Relaxed surfaces of SrON2Th2 (I4/mmm)

Miller indices refer to the conventional cell with roughly a = 3.7 Å, c = 15.6 Å. A slab's termination, or an adsorbate's site, needn't be the most stable one. Unless it was free, the lattice is the bulk crystal's, which may come from another functional.

A (001) slab with SrO beyond the crystal's formula (N2O2Sr2Th2), relaxed in r2SCAN:
8
Lattice="3.6286 0 0 0 3.6286 0 0 0 23.4468" pbc="T T F"
Sr 0 0 7.717
O 1.814 1.814 8.047
N 0 0 10.35
Th 1.814 1.814 10.41
Th 0 0 13.036
N 1.814 1.814 13.097
O 0 0 15.399
Sr 1.814 1.814 15.729
